Relaxed structures: P63/m Si3N4(10-10) on P63/mmc AgCoO2(0001)

2 cells of Si3N4(10-10) on 6 of AgCoO2(0001), with [0001] along [11-20]; the film is strained by −1.7% and −2.4% in the plane and +1.6% along its normal. The learned potential PET-MAD placed the film on the substrate, for up to three pairs of terminations. DFT then relaxed up to 6 Å on each side of the interface, with the rest of the substrate held and the rest of the film rigid, and the same atoms of each slab alone.

The interface (24 Ag, 24 Co, 48 N, 48 O and 36 Si atoms), relaxed in r2SCAN+rVV10:
180
Lattice="2.8529 0 0 0 14.8242 0 0 0 57.6" pbc="T T F"
Ag 1.434 0.669 6.862
Ag 1.434 5.61 6.862
Ag 1.434 10.552 6.862
O 2.853 1.622 8.545
O 2.853 6.564 8.545
O 2.853 11.505 8.545
O 1.427 4.153 8.587
O 1.427 9.094 8.587
O 1.427 14.036 8.587
Co 2.851 0.002 9.542
Co 1.425 2.477 9.487
Co 2.851 4.943 9.542
Co 1.425 7.418 9.487
Co 2.851 9.884 9.542
Co 1.425 12.36 9.487
O 2.852 3.282 10.449
O 2.852 8.223 10.449
O 2.852 13.164 10.449
O 1.425 0.843 10.465
O 1.425 5.784 10.465
O 1.425 10.726 10.465
Ag 1.427 0.824 12.558
Ag 0 3.294 12.558
Ag 1.427 5.765 12.558
Ag 0 8.236 12.558
Ag 1.427 10.706 12.558
Ag 0 13.177 12.558
O 1.427 0.824 14.66
O 0 3.294 14.66
O 1.427 5.765 14.66
O 0 8.236 14.66
O 1.427 10.706 14.66
O 0 13.177 14.66
Co 0 0 15.618
Co 1.427 2.471 15.618
Co 0 4.941 15.618
Co 1.427 7.412 15.618
Co 0 9.883 15.618
Co 1.427 12.354 15.618
O 0 1.647 16.577
O 1.427 4.118 16.577
O 0 6.589 16.577
O 1.427 9.059 16.577
O 0 11.53 16.577
O 1.427 14.001 16.577
Ag 0 1.647 18.679
Ag 1.427 4.118 18.679
Ag 0 6.589 18.679
Ag 1.427 9.059 18.679
Ag 0 11.53 18.679
Ag 1.427 14.001 18.679
O 0 1.647 20.781
O 1.427 4.118 20.781
O 0 6.589 20.781
O 1.427 9.059 20.781
O 0 11.53 20.781
O 1.427 14.001 20.781
Co 0 0 21.739
Co 1.427 2.471 21.739
Co 0 4.941 21.739
Co 1.427 7.412 21.739
Co 0 9.883 21.739
Co 1.427 12.354 21.739
O 1.427 0.824 22.698
O 0 3.294 22.698
O 1.427 5.765 22.698
O 0 8.236 22.698
O 1.427 10.706 22.698
O 0 13.177 22.698
Ag 1.427 0.824 24.8
Ag 0 3.294 24.8
Ag 1.427 5.765 24.8
Ag 0 8.236 24.8
Ag 1.427 10.706 24.8
Ag 0 13.177 24.8
O 1.426 0.842 26.893
O 2.853 3.319 26.929
O 1.426 5.764 26.927
O 0 8.234 26.903
O 1.426 10.672 26.892
O 0 13.181 26.863
Co 0 0.011 27.824
Co 1.427 12.328 27.797
Co 1.426 2.503 27.882
Co 2.853 4.955 27.931
Co 1.426 7.408 27.862
Co 2.853 9.865 27.878
O 2.853 11.542 28.747
O 0 1.634 28.799
O 1.426 4.122 28.823
O 2.853 6.639 28.847
O 1.426 9.042 28.826
O 1.427 13.963 28.772
Ag 0.014 13.13 30.448
Ag 0.007 8.191 30.691
Ag 0.011 1.274 30.835
Si 1.457 12.613 32.51
Si 1.459 5.161 32.824
N 0.033 5.974 32.846
N 0.029 8.631 32.816
N 0.032 1.177 32.91
N 1.457 10.986 32.93
N 1.459 3.555 33.03
N 0.031 13.276 33.2
Si 0.031 10.166 33.424
Si 0.032 2.675 33.547
Si 0.032 7.456 33.929
Si 0.031 14.771 34.026
N 1.458 7.19 34.888
N 1.458 14.773 34.99
N 0.032 10.114 35.218
N 0.032 2.771 35.279
Si 1.458 10.093 36.197
Si 1.459 2.676 36.253
Si 1.458 7.14 36.635
Si 1.458 14.563 36.676
N 0.032 6.337 37.128
N 0.032 13.764 37.172
N 1.458 1.329 37.308
N 1.458 4.004 37.341
N 1.458 8.729 37.274
N 1.458 11.412 37.32
Si 0.032 4.79 37.863
Si 0.032 12.202 37.863
Si 1.458 1.525 39.004
Si 1.458 8.937 39.004
N 0.032 2.316 39.525
N 0.032 9.728 39.525
N 0.032 5.006 39.574
N 0.032 12.418 39.574
N 1.459 7.392 39.755
N 1.459 14.805 39.755
Si 0.032 6.582 40.242
Si 0.032 13.994 40.242
Si 0.03 3.644 40.616
Si 0.03 11.056 40.616
N 1.456 3.597 41.582
N 1.456 11.009 41.582
N 0.031 6.428 41.968
N 0.031 13.84 41.968
Si 1.458 6.376 42.934
Si 1.458 13.788 42.934
Si 1.456 3.439 43.307
Si 1.456 10.851 43.307
N 0.029 2.626 43.791
N 0.029 10.038 43.791
N 1.458 0.292 44.027
N 1.456 5.014 43.977
N 1.458 7.704 44.027
N 1.456 12.426 43.977
Si 0.032 1.084 44.547
Si 0.032 8.496 44.547
Si 1.458 5.231 45.689
Si 1.458 12.643 45.689
N 0.032 6.028 46.181
N 0.032 13.44 46.181
N 0.032 1.319 46.268
N 0.032 8.731 46.268
N 1.457 3.708 46.483
N 1.457 11.12 46.483
Si 0.031 2.891 46.954
Si 0.031 10.303 46.954
Si 0.032 7.341 47.271
Si 0.032 14.753 47.271
N 1.458 7.257 48.224
N 1.458 14.669 48.224
N 0.031 2.765 48.701
N 0.031 10.177 48.701
Si 1.458 2.43 49.667
Si 1.458 9.842 49.667
Si 1.457 7.187 49.967
Si 1.457 14.599 49.967
N 0.03 6.259 50.372
N 0.03 13.672 50.372
Si 0.032 4.67 50.626
Si 0.032 12.082 50.626
N 1.452 1.204 50.719
N 1.452 8.616 50.719
N 1.459 3.873 50.758
N 1.459 11.285 50.758

The strained slab of P63/m Si3N4(10-10) alone (48 N and 36 Si atoms), relaxed in r2SCAN+rVV10:
84
Lattice="2.8529 0 0 0 14.8242 0 0 0 32" pbc="T T F"
N 0.035 6.465 6.969
N 0.035 13.877 6.969
N 0.035 1.843 7.103
N 0.035 9.255 7.103
Si 1.461 5.814 7.528
Si 1.461 13.226 7.529
N 1.461 4.195 7.833
N 1.461 11.607 7.833
Si 0.035 0.512 7.991
Si 0.035 3.203 7.986
Si 0.035 7.924 7.991
Si 0.035 10.615 7.986
N 1.461 7.331 8.978
N 1.461 14.743 8.977
N 0.035 2.747 9.68
N 0.035 10.159 9.68
Si 1.461 2.675 10.593
Si 1.461 10.087 10.593
Si 1.461 7.136 10.77
Si 1.461 14.548 10.77
N 0.035 6.28 11.213
N 0.035 13.692 11.213
N 1.461 1.257 11.552
N 1.461 8.669 11.552
N 1.461 3.982 11.688
N 1.461 11.394 11.688
Si 0.035 4.797 12.122
Si 0.035 12.209 12.122
Si 1.461 1.532 13.263
Si 1.461 8.944 13.263
N 0.035 2.323 13.784
N 0.035 5.013 13.833
N 0.035 9.735 13.784
N 0.035 12.426 13.833
N 1.462 7.399 14.014
N 1.462 14.812 14.014
Si 0.035 6.589 14.501
Si 0.035 14.001 14.501
Si 0.033 3.651 14.875
Si 0.033 11.063 14.875
N 1.459 3.604 15.841
N 1.459 11.016 15.841
N 0.034 6.435 16.228
N 0.034 13.847 16.228
Si 1.461 6.383 17.193
Si 1.461 13.796 17.193
Si 1.458 3.446 17.566
Si 1.458 10.858 17.566
N 0.032 2.633 18.05
N 0.032 10.045 18.05
N 1.459 5.021 18.236
N 1.459 12.434 18.236
N 1.461 0.299 18.287
N 1.461 7.711 18.287
Si 0.035 1.091 18.806
Si 0.035 8.503 18.806
Si 1.461 5.238 19.948
Si 1.461 12.65 19.948
N 0.035 6.035 20.44
N 0.035 13.447 20.44
N 0.035 1.326 20.527
N 0.035 8.738 20.527
N 1.46 3.715 20.742
N 1.46 11.127 20.742
Si 0.034 2.898 21.213
Si 0.034 10.31 21.213
Si 0.034 7.348 21.53
Si 0.034 14.76 21.53
N 1.461 7.264 22.483
N 1.461 14.676 22.483
N 0.034 2.772 22.96
N 0.034 10.184 22.96
Si 1.46 2.437 23.926
Si 1.46 9.85 23.926
Si 1.46 7.194 24.226
Si 1.46 14.606 24.226
N 0.033 6.267 24.631
N 0.033 13.679 24.631
Si 0.035 4.677 24.885
Si 0.035 12.089 24.885
N 1.455 1.211 24.978
N 1.462 3.88 25.017
N 1.455 8.623 24.978
N 1.462 11.292 25.017
